Relaxed point defects in ThTa2O7 (C2/m)

Each is one defect in a periodic cell, named by the atoms that it adds and removes. Nearby atoms may have rearranged, and its site needn't be the most stable one. Unless it was free, the lattice is the bulk crystal's, which may come from another functional.

O in place of one Th atom (O57Ta16Th7, charge -6), loosely relaxed in r2SCAN:
80
Lattice="7.7448 -5.83 -0.0001 6.8694 1.9433 8.3081 -0.8754 -7.7734 8.3082" pbc="T T T"
Ta 6.599 -4.165 1.12
O 7.664 -5.829 1.43
O 4.948 -3.845 2.553
O 2.81 -2.029 2.884
O 7.317 -7.879 2.989
O 7.294 -3.759 2.987
O 1.283 -3.923 3.695
O 8.964 -5.835 3.914
Ta 9.066 -3.942 3.959
Ta 1.343 -1.902 3.98
Ta 5.704 -7.795 4.324
Ta 5.669 -3.885 4.315
O 5.643 -5.835 4.57
O 5.653 -1.957 4.763
O 7.41 -7.739 5.346
O 7.388 -3.958 5.338
O 4.206 -7.766 5.527
O 4.171 -3.915 5.536
O 4.183 -0.021 5.561
O 2.105 -5.867 5.714
O 9.804 -7.777 5.784
O 9.771 -3.865 5.754
Th 11.87 -3.874 6.901
Th 4.121 -1.973 6.948
Th 4.071 -9.675 7.019
Th 4.166 -5.864 7.023
O 8.248 -9.706 7.087
O 8.247 -1.96 7.087
O 0.671 -7.774 7.17
Ta 8.124 -7.808 7.221
Ta 8.111 -3.851 7.193
Ta 0.438 -5.882 7.28
Ta 8.151 0.056 7.258
O 6.169 -7.547 7.424
O 6.108 -4.018 7.419
O 6.167 -12.095 7.483
O 8.388 -5.826 7.512
O 6.145 0.427 7.477
O 2.138 -9.792 8.201
O 2.178 -5.717 8.2
O 3.95 -7.765 8.269
O 9.903 -7.835 8.307
O 11.579 -5.927 8.257
O 9.875 -3.839 8.262
O 11.625 -1.854 8.291
O 3.884 -3.887 8.354
O 7.676 -11.205 9.13
O 5.474 -9.751 9.11
O 5.435 -1.906 9.134
O 7.657 -0.473 9.112
O 7.664 -8.051 9.196
O 12.335 -3.905 9.217
O 7.665 -3.644 9.191
O 5.51 -5.809 9.314
Ta 5.631 -7.848 9.422
Ta 13.49 -5.553 9.439
Ta 5.671 -3.809 9.424
Th 9.613 -9.818 9.734
Th 9.763 -5.807 9.678
Th 9.665 -1.836 9.692
O 4.134 -7.904 10.879
O 11.826 -5.882 10.856
O 4.049 -3.823 10.889
O 9.668 -7.756 11.052
O 9.676 -3.866 11.05
O 9.688 -11.589 11.203
O 6.435 -7.681 11.29
O 6.409 -3.917 11.29
O 8.23 -5.812 11.888
O 8.164 -9.669 11.962
Ta 8.174 -7.769 12.288
Ta 8.19 -3.872 12.311
Ta 12.56 -9.724 12.643
Ta 4.794 -7.794 12.601
O 12.543 -7.778 12.992
O 4.738 -5.834 12.953
O 6.55 -7.794 13.647
O 6.556 -3.886 13.655
O 11.072 -9.687 13.864
O 8.948 -7.739 14.02

O in place of one Th atom (O57Ta16Th7, charge -5, atomic moments summing to 0.9 μB), loosely relaxed in r2SCAN:
80
Lattice="7.7448 -5.83 -0.0001 6.8694 1.9433 8.3081 -0.8754 -7.7734 8.3082" pbc="T T T"
O 7.568 -5.83 1.404
O 4.951 -3.792 2.552
O 2.798 -2.024 2.883
O 7.307 -7.894 2.975
O 7.301 -3.752 2.982
O 1.283 -3.925 3.692
O 8.946 -5.829 3.856
Ta 9.073 -3.932 3.973
Ta 1.331 -1.9 3.977
Ta 5.695 -7.792 4.316
Ta 5.679 -3.882 4.312
O 5.634 -5.834 4.53
O 5.649 -1.953 4.771
O 7.398 -7.724 5.341
O 7.394 -3.961 5.343
O 4.2 -7.758 5.522
O 4.178 -3.916 5.537
O 4.175 -0.014 5.563
O 2.09 -5.884 5.715
O 9.791 -7.767 5.779
O 9.78 -3.884 5.767
Th 11.892 -3.878 6.908
Th 4.1 -1.97 6.923
Th 4.055 -9.669 6.993
Th 4.156 -5.861 7.007
O 8.221 -9.701 7.086
O 8.244 -1.966 7.098
O 0.657 -7.777 7.219
Ta 8.115 -7.804 7.219
Ta 8.131 -3.86 7.199
Ta 8.152 0.049 7.242
Ta 0.445 -5.879 7.259
O 6.166 -7.509 7.428
O 6.128 -4.047 7.431
O 6.173 -12.074 7.479
O 8.407 -5.825 7.524
O 6.143 0.394 7.475
O 2.135 -9.817 8.196
O 2.176 -5.699 8.193
O 3.951 -7.765 8.266
O 9.905 -7.84 8.302
O 11.598 -5.913 8.281
O 9.919 -3.837 8.288
O 11.65 -1.867 8.305
O 3.901 -3.884 8.354
O 7.676 -11.212 9.135
O 5.479 -9.744 9.098
O 5.441 -1.914 9.124
O 7.652 -0.468 9.122
O 7.658 -8.037 9.198
O 7.68 -3.657 9.2
O 5.51 -5.812 9.347
O 12.497 -3.902 9.306
Ta 5.72 -11.781 9.407
Ta 5.629 -7.819 9.422
Ta 13.468 -5.719 9.413
Ta 5.684 -3.844 9.423
Th 9.628 -9.813 9.736
Th 9.736 -5.817 9.687
Th 9.676 -1.844 9.707
O 4.13 -7.907 10.871
O 11.811 -5.934 10.852
O 4.058 -3.816 10.885
O 9.664 -7.771 11.056
O 9.696 -3.866 11.067
O 9.695 -11.575 11.216
O 6.426 -7.683 11.291
O 6.408 -3.909 11.291
O 8.229 -5.814 11.841
O 8.152 -9.669 11.978
Ta 8.162 -7.771 12.283
Ta 8.191 -3.872 12.301
Ta 12.557 -9.719 12.646
Ta 4.786 -7.795 12.598
O 12.536 -7.78 13.02
O 4.728 -5.833 12.962
O 6.544 -7.783 13.645
O 6.558 -3.904 13.648
O 11.061 -9.696 13.867
O 8.935 -7.711 14.019
